Relaxed point defects in ThIr2Si2 (P4/nmm)

Each is one defect in a periodic cell, named by the atoms that it adds and removes. Nearby atoms may have rearranged, and its site needn't be the most stable one. Unless it was free, the lattice is the bulk crystal's, which may come from another functional.

One interstitial H atom (HIr8Si8Th4), relaxed in r2SCAN with the lattice free:
21
Lattice="-4.1781 -4.1905 0 -8.3562 0 0 20.8904 0 -9.9435" pbc="T T T"
Ir 11.484 -3.192 -9.921
Ir 15.662 -3.192 -9.921
Ir 13.573 -1.096 -9.872
Ir 17.751 -1.096 -9.896
Si 11.481 -1.096 -8.6
Si 15.666 -1.096 -8.6
Th 5.217 -3.165 -7.392
Th 9.395 -3.218 -7.392
Ir 7.325 -1.096 -6.185
Ir 11.465 -1.096 -6.185
Si -1.05 -3.192 -4.951
Si 3.128 -3.192 -4.951
Si 5.217 -1.096 -4.966
Si 1.039 -1.096 -4.931
Ir -3.139 -3.168 -3.704
Ir 1.039 -3.215 -3.704
Th -1.065 -1.096 -2.539
Th 3.143 -1.096 -2.539
H 1.039 -1.096 -1.635
Si -7.317 -3.255 -1.274
Si -3.139 -3.128 -1.274
